Relaxed structures from a DFT study of these cases:
- MoCl5 adsorbed on a full inhibitor layer of HCOOH (bound by HCOOH → CHO2* + ½ H2; 7.2 per nm²) on bare Mo(110)
- the reaction [CHO2]* + MoCl5 → Cl* + [CHO2]MoCl4* at a full inhibitor layer of HCOOH (bound by HCOOH → CHO2* + ½ H2; 7.2 per nm²) on bare Mo(110)
- the reaction MoCl5 → MoCl4* + Cl* at a full inhibitor layer of HCOOH (bound by HCOOH → CHO2* + ½ H2; 7.2 per nm²) on bare Mo(110)
- MoCl5 adsorbed on a full inhibitor layer of HCOOH (bound by HCOOH → CHO2* + ½ H2; 7.2 per nm²), less one molecule per cell, on bare Mo(110)
- the reaction MoCl5 → MoCl4* + Cl* at a full inhibitor layer of HCOOH (bound by HCOOH → CHO2* + ½ H2; 7.2 per nm²), less one molecule per cell, on bare Mo(110)

They can include metastable forms and reference structures, such as a clean host or a free molecule. Learned potentials proposed many of the starting structures, and made any amorphous part.

A slab (C11Cl5H11Mo89O22, net moment 2 μB), relaxed in r2SCAN+rVV10 with the first 44 atoms held:
138
Lattice="12.9631 0 0 -6.1003 11.8623 0 0 0 27.5" pbc="T T F"
Mo 6.482 0 6
Mo 9.15 0.539 6
Mo 11.819 1.078 6
Mo 1.525 1.618 6
Mo 4.194 2.157 6
Mo 6.863 2.696 6
Mo 9.532 3.235 6
Mo -0.762 3.774 6
Mo 1.906 4.314 6
Mo 4.575 4.853 6
Mo 7.244 5.392 6
Mo -3.05 5.931 6
Mo -0.381 6.47 6
Mo 2.288 7.01 6
Mo 4.957 7.549 6
Mo 7.625 8.088 6
Mo -2.669 8.627 6
Mo 0 9.166 6
Mo 2.669 9.706 6
Mo 5.338 10.245 6
Mo -4.957 10.784 6
Mo -2.288 11.323 6
Mo 0 0 8.223
Mo 2.669 0.539 8.223
Mo 5.338 1.078 8.223
Mo 8.007 1.618 8.223
Mo 10.676 2.157 8.223
Mo 0.381 2.696 8.223
Mo 3.05 3.235 8.223
Mo 5.719 3.774 8.223
Mo 8.388 4.314 8.223
Mo -1.906 4.853 8.223
Mo 0.763 5.392 8.223
Mo 3.431 5.931 8.223
Mo 6.1 6.47 8.223
Mo 8.769 7.01 8.223
Mo -1.525 7.549 8.223
Mo 1.144 8.088 8.223
Mo 3.813 8.627 8.223
Mo 6.482 9.166 8.223
Mo -3.813 9.706 8.223
Mo -1.144 10.245 8.223
Mo 1.525 10.784 8.223
Mo 4.194 11.323 8.223
Mo 11.813 1.077 10.434
Mo 4.196 2.161 10.446
Mo 6.846 2.693 10.44
Mo 9.501 3.197 10.384
Mo -0.76 3.77 10.431
Mo 7.254 5.383 10.438
Mo 4.96 7.541 10.444
Mo 7.636 8.098 10.438
Mo 2.68 9.704 10.444
Mo 5.338 10.243 10.444
Mo -2.287 11.332 10.427
Mo 0.389 11.856 10.449
Mo 9.148 0.539 10.452
Mo 1.527 1.626 10.463
Mo 1.908 4.331 10.47
Mo 4.571 4.87 10.455
Mo -3.045 5.935 10.452
Mo -0.37 6.482 10.488
Mo 2.28 7.015 10.469
Mo -2.654 8.633 10.459
Mo -0.013 9.164 10.462
Mo -4.957 10.791 10.46
Mo -1.997 4.73 12.436
Mo 2.663 0.557 12.634
Mo 5.275 1.108 12.639
Mo 8.052 1.623 12.618
Mo 0.391 2.712 12.617
Mo 3.031 3.276 12.619
Mo 5.742 3.762 12.622
Mo 8.375 4.268 12.64
Mo 6.13 6.466 12.605
Mo 8.793 6.986 12.612
Mo 1.192 8.156 12.629
Mo 3.824 8.649 12.641
Mo 6.522 9.132 12.616
Mo -3.812 9.704 12.621
Mo -1.157 10.296 12.614
Mo 1.493 10.794 12.649
Mo 4.257 11.304 12.613
Mo -6.094 11.859 12.643
Mo 10.698 2.154 12.667
Mo 0.761 5.438 12.733
Mo 3.48 5.937 12.663
Mo -1.559 7.616 12.815
Cl -1.237 5.578 14.472
O 10.8 2.149 14.65
O 0.233 0.116 14.721
O 2.43 0.49 14.714
O 5.271 1.367 14.709
O 8.036 1.399 14.711
O 0.63 2.971 14.69
O 2.833 3.294 14.714
O 5.651 3.56 14.706
O 8.52 4.508 14.706
O 1.411 5.816 14.741
O 3.896 6.06 14.729
O 6.088 6.374 14.692
O 8.773 6.721 14.694
O 1.27 8.036 14.736
O 3.976 8.903 14.717
O 6.739 9.128 14.705
O -4.04 9.547 14.709
O -1.214 10.397 14.696
O 1.534 11.069 14.718
O 4.297 11.109 14.715
O -1.557 8.21 14.862
C 1.333 0.317 15.305
C 7.828 0.306 15.3
C 5.435 2.469 15.295
C 1.718 3.198 15.29
C 8.654 5.616 15.289
C 5.001 6.206 15.3
C 1.423 6.93 15.319
C 7.842 9.27 15.292
C 4.169 10 15.299
C -1.406 9.349 15.361
C 10.768 2.27 15.901
H 1.328 0.349 16.401
H 7.82 0.314 16.396
H 5.395 2.478 16.39
H 1.681 3.301 16.379
H 8.686 5.614 16.384
H 5.022 6.185 16.395
H 1.57 6.94 16.405
H 7.862 9.161 16.382
H 4.223 9.992 16.394
H 10.523 1.363 16.47
O 11.006 3.348 16.486
H -1.442 9.436 16.453
Cl -1.499 5.799 18.022
Cl 8.907 2.894 18.547
Cl -0.222 2.121 18.57
Mo 11.05 3.647 18.607
Cl -1.848 4.004 20.874

A slab (C10Cl5H10Mo89O20, net moment 2.6 μB), relaxed in r2SCAN+rVV10 with the first 44 atoms held:
134
Lattice="12.9631 0 0 -6.1003 11.8623 0 0 0 27.5" pbc="T T F"
Mo 6.482 0 6
Mo 9.15 0.539 6
Mo 11.819 1.078 6
Mo 1.525 1.618 6
Mo 4.194 2.157 6
Mo 6.863 2.696 6
Mo 9.532 3.235 6
Mo -0.762 3.774 6
Mo 1.906 4.314 6
Mo 4.575 4.853 6
Mo 7.244 5.392 6
Mo -3.05 5.931 6
Mo -0.381 6.47 6
Mo 2.288 7.01 6
Mo 4.957 7.549 6
Mo 7.625 8.088 6
Mo -2.669 8.627 6
Mo 0 9.166 6
Mo 2.669 9.706 6
Mo 5.338 10.245 6
Mo -4.957 10.784 6
Mo -2.288 11.323 6
Mo 0 0 8.223
Mo 2.669 0.539 8.223
Mo 5.338 1.078 8.223
Mo 8.007 1.618 8.223
Mo 10.676 2.157 8.223
Mo 0.381 2.696 8.223
Mo 3.05 3.235 8.223
Mo 5.719 3.774 8.223
Mo 8.388 4.314 8.223
Mo -1.906 4.853 8.223
Mo 0.763 5.392 8.223
Mo 3.431 5.931 8.223
Mo 6.1 6.47 8.223
Mo 8.769 7.01 8.223
Mo -1.525 7.549 8.223
Mo 1.144 8.088 8.223
Mo 3.813 8.627 8.223
Mo 6.482 9.166 8.223
Mo -3.813 9.706 8.223
Mo -1.144 10.245 8.223
Mo 1.525 10.784 8.223
Mo 4.194 11.323 8.223
Mo 11.827 1.076 10.44
Mo 4.199 2.148 10.446
Mo 6.857 2.695 10.438
Mo 9.541 3.229 10.444
Mo 1.906 4.307 10.446
Mo 4.573 4.859 10.438
Mo 7.252 5.386 10.438
Mo 9.908 5.931 10.441
Mo -0.378 6.472 10.443
Mo 2.279 7.014 10.437
Mo 4.958 7.542 10.438
Mo 7.627 8.097 10.447
Mo -0.011 9.173 10.447
Mo 2.674 9.706 10.438
Mo 5.334 10.254 10.445
Mo -2.294 11.323 10.446
Mo 9.149 0.544 10.452
Mo 1.526 1.619 10.457
Mo -0.765 3.774 10.451
Mo -2.67 8.633 10.459
Mo -4.954 10.783 10.468
Mo 0.383 11.857 10.454
Mo 5.314 1.086 12.624
Mo 8.067 1.61 12.632
Mo 10.672 2.164 12.646
Mo 0.409 2.7 12.638
Mo 3.033 3.27 12.62
Mo 5.732 3.766 12.616
Mo 8.355 4.289 12.618
Mo -1.868 4.855 12.624
Mo 0.747 5.437 12.627
Mo 3.45 5.933 12.614
Mo 6.081 6.462 12.611
Mo 8.788 6.971 12.619
Mo -1.569 7.545 12.629
Mo 1.178 8.11 12.616
Mo 3.797 8.636 12.616
Mo 6.503 9.135 12.609
Mo 1.469 10.789 12.631
Mo 4.228 11.314 12.625
Mo -0.009 0.026 12.665
Mo 2.69 0.511 12.662
Mo -3.855 9.722 12.674
Mo -1.142 10.235 12.653
O 8.116 1.344 14.703
O 5.48 1.364 14.683
O 10.786 2.447 14.694
O 0.645 2.994 14.683
O 2.831 3.374 14.687
O 5.626 3.578 14.695
O 8.351 4.479 14.709
O -1.849 4.649 14.706
O 0.884 5.731 14.692
O 3.666 6.048 14.691
O 5.87 6.332 14.687
O 8.664 6.682 14.683
O -1.558 7.734 14.702
O 1.196 7.934 14.703
O 3.9 8.827 14.689
O 6.648 8.926 14.667
O -1.245 9.935 14.696
O 4.091 11.036 14.684
O 1.441 11.051 14.701
O -4.166 9.492 14.831
Cl 12.772 0.167 15.058
Cl 2.932 0.43 15.082
C 7.832 0.264 15.288
C 5.532 2.469 15.281
C 1.725 3.252 15.281
C 10.991 3.535 15.289
C 8.479 5.59 15.284
C 4.768 6.196 15.28
C 1.071 6.825 15.285
C -1.397 8.838 15.294
C 7.726 8.976 15.306
C 4.023 9.931 15.283
H 7.754 8.574 16.32
H 7.84 0.26 16.382
H 5.497 2.462 16.375
H 1.699 3.354 16.366
H 11.058 3.513 16.381
H 8.436 5.614 16.378
H 4.769 6.208 16.374
H 1.121 6.811 16.379
H -1.4 8.852 16.386
H 4.083 9.933 16.375
Mo -4.65 11.238 16.696
Cl -2.971 10.197 17.925
Cl 6.543 10.236 17.906
Cl 1.32 1.285 17.986

A slab (C10Cl5H10Mo89O20, net moment 2.3 μB), relaxed in r2SCAN+rVV10 with the first 44 atoms held:
134
Lattice="12.9631 0 0 -6.1003 11.8623 0 0 0 27.5" pbc="T T F"
Mo 6.482 0 6
Mo 9.15 0.539 6
Mo 11.819 1.078 6
Mo 1.525 1.618 6
Mo 4.194 2.157 6
Mo 6.863 2.696 6
Mo 9.532 3.235 6
Mo -0.762 3.774 6
Mo 1.906 4.314 6
Mo 4.575 4.853 6
Mo 7.244 5.392 6
Mo -3.05 5.931 6
Mo -0.381 6.47 6
Mo 2.288 7.01 6
Mo 4.957 7.549 6
Mo 7.625 8.088 6
Mo -2.669 8.627 6
Mo 0 9.166 6
Mo 2.669 9.706 6
Mo 5.338 10.245 6
Mo -4.957 10.784 6
Mo -2.288 11.323 6
Mo 0 0 8.223
Mo 2.669 0.539 8.223
Mo 5.338 1.078 8.223
Mo 8.007 1.618 8.223
Mo 10.676 2.157 8.223
Mo 0.381 2.696 8.223
Mo 3.05 3.235 8.223
Mo 5.719 3.774 8.223
Mo 8.388 4.314 8.223
Mo -1.906 4.853 8.223
Mo 0.763 5.392 8.223
Mo 3.431 5.931 8.223
Mo 6.1 6.47 8.223
Mo 8.769 7.01 8.223
Mo -1.525 7.549 8.223
Mo 1.144 8.088 8.223
Mo 3.813 8.627 8.223
Mo 6.482 9.166 8.223
Mo -3.813 9.706 8.223
Mo -1.144 10.245 8.223
Mo 1.525 10.784 8.223
Mo 4.194 11.323 8.223
Mo 11.82 1.074 10.435
Mo 4.205 2.158 10.444
Mo 6.852 2.69 10.45
Mo 9.537 3.223 10.448
Mo 1.91 4.314 10.443
Mo 4.574 4.861 10.446
Mo 7.248 5.38 10.445
Mo 9.906 5.928 10.448
Mo -0.375 6.473 10.447
Mo 2.282 7.021 10.444
Mo 4.956 7.54 10.445
Mo 7.621 8.087 10.442
Mo -0.006 9.177 10.448
Mo 5.329 10.245 10.447
Mo -2.286 11.326 10.433
Mo 9.147 0.545 10.452
Mo 1.54 1.622 10.455
Mo -0.766 3.777 10.454
Mo -2.667 8.624 10.455
Mo 2.679 9.711 10.451
Mo -4.969 10.78 10.459
Mo 0.385 11.856 10.452
Mo 0.018 0.002 12.604
Mo 2.665 0.541 12.596
Mo 5.258 1.065 12.636
Mo 8.039 1.61 12.64
Mo 0.378 2.73 12.601
Mo 3.025 3.269 12.626
Mo 5.718 3.749 12.64
Mo 8.344 4.281 12.62
Mo -1.878 4.858 12.628
Mo 0.755 5.447 12.638
Mo 3.445 5.934 12.623
Mo 6.085 6.471 12.626
Mo 8.774 6.956 12.64
Mo -1.555 7.542 12.628
Mo 1.184 8.12 12.621
Mo 3.81 8.652 12.641
Mo 6.5 9.134 12.619
Mo -3.813 9.666 12.604
Mo 1.491 10.792 12.64
Mo 4.275 11.338 12.634
Mo 10.671 2.145 12.656
Mo -1.142 10.254 12.657
Cl 1.395 0.272 14.707
O 5.206 1.288 14.725
O 7.998 1.369 14.72
O 10.785 2.409 14.711
O 0.547 3.065 14.66
O 2.764 3.223 14.71
O 5.562 3.489 14.71
O 8.311 4.439 14.713
O -1.889 4.622 14.711
O 0.884 5.756 14.707
O 3.662 6.039 14.71
O 5.865 6.359 14.712
O 8.641 6.641 14.707
O -1.547 7.773 14.709
O 1.215 7.958 14.713
O 3.962 8.915 14.713
O 6.74 9.196 14.703
O -4.005 9.323 14.666
O -1.265 9.987 14.71
O 1.533 11.031 14.72
O 4.328 11.115 14.723
C 7.815 0.269 15.305
C 5.351 2.398 15.303
C 1.636 3.207 15.274
C 10.964 3.509 15.295
C 8.448 5.546 15.295
C 4.763 6.195 15.298
C 1.078 6.851 15.295
C -1.437 8.885 15.295
C 7.865 9.2 15.274
C 4.186 10.005 15.303
H 7.815 0.27 16.4
H 5.291 2.413 16.396
H 1.605 3.319 16.36
H 11.017 3.497 16.389
H 8.402 5.559 16.389
H 4.763 6.185 16.393
H 1.123 6.838 16.389
H -1.486 8.897 16.388
H 7.889 9.096 16.361
H 4.261 9.99 16.395
Cl 12.386 0.307 17.535
Cl 3.04 1.751 18.104
Cl -3.422 10.13 18.236
Mo 1.465 0.167 18.533
Cl 0.925 0.318 20.711

A slab (C10Cl5H10Mo89O20, net moment 2.6 μB), relaxed in r2SCAN+rVV10 with the first 44 atoms held:
134
Lattice="12.9631 0 0 -6.1003 11.8623 0 0 0 27.5" pbc="T T F"
Mo 6.482 0 6
Mo 9.15 0.539 6
Mo 11.819 1.078 6
Mo 1.525 1.618 6
Mo 4.194 2.157 6
Mo 6.863 2.696 6
Mo 9.532 3.235 6
Mo -0.762 3.774 6
Mo 1.906 4.314 6
Mo 4.575 4.853 6
Mo 7.244 5.392 6
Mo -3.05 5.931 6
Mo -0.381 6.47 6
Mo 2.288 7.01 6
Mo 4.957 7.549 6
Mo 7.625 8.088 6
Mo -2.669 8.627 6
Mo 0 9.166 6
Mo 2.669 9.706 6
Mo 5.338 10.245 6
Mo -4.957 10.784 6
Mo -2.288 11.323 6
Mo 0 0 8.223
Mo 2.669 0.539 8.223
Mo 5.338 1.078 8.223
Mo 8.007 1.618 8.223
Mo 10.676 2.157 8.223
Mo 0.381 2.696 8.223
Mo 3.05 3.235 8.223
Mo 5.719 3.774 8.223
Mo 8.388 4.314 8.223
Mo -1.906 4.853 8.223
Mo 0.763 5.392 8.223
Mo 3.431 5.931 8.223
Mo 6.1 6.47 8.223
Mo 8.769 7.01 8.223
Mo -1.525 7.549 8.223
Mo 1.144 8.088 8.223
Mo 3.813 8.627 8.223
Mo 6.482 9.166 8.223
Mo -3.813 9.706 8.223
Mo -1.144 10.245 8.223
Mo 1.525 10.784 8.223
Mo 4.194 11.323 8.223
Mo 11.825 1.078 10.446
Mo 4.197 2.147 10.446
Mo 6.858 2.696 10.439
Mo 9.543 3.229 10.446
Mo 1.905 4.305 10.447
Mo 4.574 4.859 10.438
Mo 7.252 5.387 10.438
Mo 9.909 5.929 10.442
Mo -0.377 6.47 10.441
Mo 2.279 7.016 10.439
Mo 4.958 7.543 10.438
Mo 7.626 8.094 10.446
Mo -0.009 9.173 10.444
Mo 2.675 9.706 10.438
Mo 5.333 10.253 10.446
Mo -2.295 11.326 10.439
Mo 9.148 0.544 10.454
Mo 1.523 1.619 10.468
Mo -0.761 3.768 10.459
Mo -2.666 8.627 10.451
Mo -4.957 10.783 10.457
Mo 0.383 11.858 10.452
Mo 5.304 1.088 12.625
Mo 8.062 1.612 12.632
Mo 3.026 3.267 12.609
Mo 5.735 3.766 12.617
Mo 8.355 4.29 12.617
Mo -1.862 4.856 12.628
Mo 0.743 5.431 12.618
Mo 3.45 5.94 12.611
Mo 6.081 6.467 12.614
Mo 8.786 6.963 12.626
Mo -1.564 7.546 12.624
Mo 1.176 8.113 12.618
Mo 3.8 8.635 12.617
Mo 6.499 9.13 12.619
Mo -3.84 9.702 12.638
Mo -1.14 10.238 12.645
Mo 1.465 10.791 12.631
Mo 4.218 11.315 12.623
Mo 12.944 0.027 12.661
Mo 2.678 0.513 12.665
Mo 10.674 2.166 12.653
Mo 0.423 2.679 12.675
O 8.089 1.347 14.702
O 5.442 1.366 14.684
O 10.781 2.466 14.695
O 2.882 3.473 14.668
O 5.632 3.575 14.691
O 8.337 4.468 14.704
O -1.871 4.668 14.7
O 0.866 5.719 14.682
O 3.66 6.07 14.687
O 5.864 6.353 14.691
O 8.647 6.671 14.691
O -1.584 7.754 14.707
O 1.182 7.922 14.71
O 3.908 8.827 14.696
O 6.703 9.022 14.687
O -4.076 9.409 14.682
O -1.254 9.956 14.693
O 4.05 11.041 14.683
O 1.412 11.054 14.702
O 0.733 2.907 14.837
Cl 12.704 0.099 15.08
Cl 2.861 0.377 15.058
C 7.793 0.272 15.288
C 5.509 2.471 15.284
C 1.805 3.424 15.309
C 10.936 3.563 15.293
C 8.461 5.577 15.285
C 4.762 6.206 15.28
C 1.052 6.811 15.283
C -1.46 8.868 15.289
C 7.809 9.146 15.28
C 4 9.937 15.282
H 1.779 3.832 16.32
H 7.777 0.275 16.382
H 5.449 2.468 16.376
H 10.946 3.549 16.385
H 8.411 5.592 16.379
H 4.76 6.195 16.374
H 1.095 6.786 16.377
H -1.528 8.891 16.381
H 7.835 9.04 16.365
H 4.034 9.945 16.376
Mo 1.219 1.15 16.702
Cl -0.489 2.143 17.925
Cl 2.967 2.171 17.924
Cl -4.716 11.097 17.982

A slab (C10H10Mo88O20), relaxed in r2SCAN+rVV10 with the first 44 atoms held:
128
Lattice="12.9631 0 0 -6.1003 11.8623 0 0 0 25" pbc="T T F"
Mo 6.482 0 6
Mo 9.15 0.539 6
Mo 11.819 1.078 6
Mo 1.525 1.618 6
Mo 4.194 2.157 6
Mo 6.863 2.696 6
Mo 9.532 3.235 6
Mo -0.762 3.774 6
Mo 1.906 4.314 6
Mo 4.575 4.853 6
Mo 7.244 5.392 6
Mo -3.05 5.931 6
Mo -0.381 6.47 6
Mo 2.288 7.01 6
Mo 4.957 7.549 6
Mo 7.625 8.088 6
Mo -2.669 8.627 6
Mo 0 9.166 6
Mo 2.669 9.706 6
Mo 5.338 10.245 6
Mo -4.957 10.784 6
Mo -2.288 11.323 6
Mo 0 0 8.223
Mo 2.669 0.539 8.223
Mo 5.338 1.078 8.223
Mo 8.007 1.618 8.223
Mo 10.676 2.157 8.223
Mo 0.381 2.696 8.223
Mo 3.05 3.235 8.223
Mo 5.719 3.774 8.223
Mo 8.388 4.314 8.223
Mo -1.906 4.853 8.223
Mo 0.763 5.392 8.223
Mo 3.431 5.931 8.223
Mo 6.1 6.47 8.223
Mo 8.769 7.01 8.223
Mo -1.525 7.549 8.223
Mo 1.144 8.088 8.223
Mo 3.813 8.627 8.223
Mo 6.482 9.166 8.223
Mo -3.813 9.706 8.223
Mo -1.144 10.245 8.223
Mo 1.525 10.784 8.223
Mo 4.194 11.323 8.223
Mo 11.827 1.069 10.443
Mo 1.547 1.63 10.444
Mo 4.217 2.173 10.442
Mo 4.575 4.861 10.449
Mo 9.911 5.928 10.45
Mo -0.379 6.474 10.45
Mo 4.957 7.54 10.449
Mo 5.315 10.229 10.442
Mo -4.978 10.771 10.444
Mo -2.296 11.332 10.443
Mo 9.146 0.543 10.454
Mo 6.86 2.696 10.452
Mo 9.543 3.224 10.454
Mo -0.763 3.772 10.458
Mo 1.906 4.311 10.453
Mo 7.254 5.384 10.45
Mo 2.278 7.017 10.45
Mo 7.626 8.091 10.453
Mo -2.668 8.629 10.458
Mo -0.011 9.177 10.454
Mo 2.671 9.706 10.452
Mo 0.386 11.858 10.455
Mo 0.007 0.017 12.525
Mo 2.662 0.522 12.525
Mo 5.283 1.077 12.625
Mo 8.047 1.615 12.641
Mo 0.408 2.669 12.639
Mo 3.032 3.25 12.627
Mo 5.731 3.752 12.64
Mo 8.351 4.301 12.634
Mo -1.866 4.849 12.634
Mo 0.751 5.417 12.636
Mo 3.452 5.922 12.627
Mo 6.08 6.48 12.627
Mo 8.781 6.984 12.636
Mo -1.565 7.552 12.634
Mo 1.181 8.101 12.634
Mo 3.801 8.649 12.64
Mo 6.5 9.151 12.627
Mo -3.84 9.733 12.639
Mo 1.484 10.787 12.641
Mo 4.249 11.324 12.625
Mo 10.678 2.145 12.661
Mo -1.146 10.256 12.661
O 5.215 1.286 14.73
O 8.008 1.37 14.73
O 10.771 2.409 14.727
O 0.596 2.775 14.743
O 2.802 3.086 14.732
O 5.589 3.488 14.719
O 8.332 4.531 14.728
O -1.865 4.619 14.728
O 0.883 5.66 14.719
O 3.667 6.014 14.722
O 5.865 6.388 14.722
O 8.649 6.742 14.719
O -1.566 7.783 14.728
O 1.2 7.87 14.728
O 3.943 8.913 14.719
O 6.729 9.314 14.732
O -4.028 9.627 14.743
O -1.239 9.993 14.727
O 1.524 11.031 14.729
O 4.316 11.116 14.73
C 7.816 0.27 15.308
C 5.373 2.396 15.304
C 1.696 2.968 15.32
C 10.952 3.51 15.307
C 8.462 5.642 15.302
C 4.766 6.201 15.304
C 1.071 6.759 15.302
C -1.42 8.891 15.307
C 7.836 9.432 15.32
C 4.159 10.006 15.304
H 7.816 0.27 16.405
H 5.322 2.412 16.399
H 1.694 3.02 16.416
H 10.978 3.503 16.403
H 8.414 5.655 16.398
H 4.766 6.201 16.401
H 1.119 6.746 16.397
H -1.446 8.898 16.403
H 7.838 9.38 16.415
H 4.21 9.99 16.399

A slab (C10Cl5H10Mo89O20, net moment 2.6 μB), relaxed in r2SCAN+rVV10 with the first 44 atoms held:
134
Lattice="12.9631 0 0 -6.1003 11.8623 0 0 0 27.5" pbc="T T F"
Mo 6.482 0 6
Mo 9.15 0.539 6
Mo 11.819 1.078 6
Mo 1.525 1.618 6
Mo 4.194 2.157 6
Mo 6.863 2.696 6
Mo 9.532 3.235 6
Mo -0.762 3.774 6
Mo 1.906 4.314 6
Mo 4.575 4.853 6
Mo 7.244 5.392 6
Mo -3.05 5.931 6
Mo -0.381 6.47 6
Mo 2.288 7.01 6
Mo 4.957 7.549 6
Mo 7.625 8.088 6
Mo -2.669 8.627 6
Mo 0 9.166 6
Mo 2.669 9.706 6
Mo 5.338 10.245 6
Mo -4.957 10.784 6
Mo -2.288 11.323 6
Mo 0 0 8.223
Mo 2.669 0.539 8.223
Mo 5.338 1.078 8.223
Mo 8.007 1.618 8.223
Mo 10.676 2.157 8.223
Mo 0.381 2.696 8.223
Mo 3.05 3.235 8.223
Mo 5.719 3.774 8.223
Mo 8.388 4.314 8.223
Mo -1.906 4.853 8.223
Mo 0.763 5.392 8.223
Mo 3.431 5.931 8.223
Mo 6.1 6.47 8.223
Mo 8.769 7.01 8.223
Mo -1.525 7.549 8.223
Mo 1.144 8.088 8.223
Mo 3.813 8.627 8.223
Mo 6.482 9.166 8.223
Mo -3.813 9.706 8.223
Mo -1.144 10.245 8.223
Mo 1.525 10.784 8.223
Mo 4.194 11.323 8.223
Mo 11.825 1.068 10.432
Mo 9.541 3.224 10.44
Mo -0.77 3.774 10.444
Mo 1.907 4.312 10.427
Mo -0.378 6.471 10.441
Mo 2.282 7.02 10.438
Mo 7.613 8.084 10.442
Mo -2.67 8.616 10.439
Mo -0.007 9.174 10.448
Mo 5.329 10.248 10.445
Mo -4.959 10.788 10.445
Mo 6.483 0.005 10.465
Mo 9.15 0.544 10.451
Mo 1.538 1.617 10.458
Mo 4.204 2.146 10.465
Mo 6.86 2.705 10.452
Mo 4.586 4.857 10.47
Mo 7.242 5.389 10.486
Mo 9.903 5.93 10.455
Mo 4.962 7.536 10.456
Mo 2.674 9.711 10.459
Mo -2.293 11.324 10.455
Mo 5.251 1.141 12.607
Mo 8.058 1.614 12.622
Mo 0.385 2.703 12.595
Mo 2.977 3.291 12.592
Mo 8.385 4.263 12.618
Mo -1.857 4.827 12.626
Mo 0.755 5.431 12.625
Mo 3.411 5.959 12.587
Mo -1.554 7.541 12.625
Mo 1.167 8.099 12.628
Mo 3.744 8.667 12.633
Mo 6.531 9.143 12.564
Mo -3.835 9.663 12.577
Mo -1.12 10.216 12.633
Mo 1.479 10.805 12.63
Mo 4.293 11.335 12.644
Mo -6.06 11.819 12.592
Mo 2.657 0.52 12.662
Mo 10.681 2.128 12.653
Mo 5.698 3.758 12.688
Mo 6.09 6.461 12.698
Mo 8.825 6.951 12.664
O 1.33 0.107 14.471
O 4.082 0.701 14.508
O 5.474 2.39 14.511
O 5.715 5.18 14.479
O 7.993 1.38 14.702
O 10.793 2.372 14.711
O 0.575 2.836 14.681
O 2.766 3.206 14.704
O 8.391 4.402 14.706
O -1.826 4.577 14.709
O 0.872 5.662 14.699
O 3.639 5.946 14.736
O 8.848 6.582 14.727
O -1.567 7.746 14.714
O 1.159 7.87 14.714
Cl 6.402 8.062 14.72
O 3.68 8.969 14.705
O -3.974 9.892 14.747
O -1.196 9.943 14.706
O 1.484 11.052 14.721
O 4.288 11.113 14.74
C 4.681 1.629 15.138
C 4.675 5.438 15.194
C -4.465 10.942 15.188
C 7.79 0.294 15.298
C 1.653 3.049 15.286
C 10.998 3.469 15.294
C 8.612 5.491 15.302
C 1.048 6.758 15.294
C -1.394 8.849 15.295
C 3.972 10.029 15.307
H 4.562 1.725 16.217
H 4.734 5.191 16.258
H -4.658 11.033 16.263
H 7.785 0.308 16.394
H 1.638 3.094 16.378
H 11.052 3.459 16.387
H 8.596 5.485 16.398
H 1.106 6.739 16.387
H -1.418 8.859 16.39
H 3.958 10.014 16.402
Cl 5.836 3.361 18.017
Cl 2.821 1.179 18.192
Cl 2.778 4.898 18.216
Mo 3.819 3.042 19.082
Cl 3.673 2.575 21.302
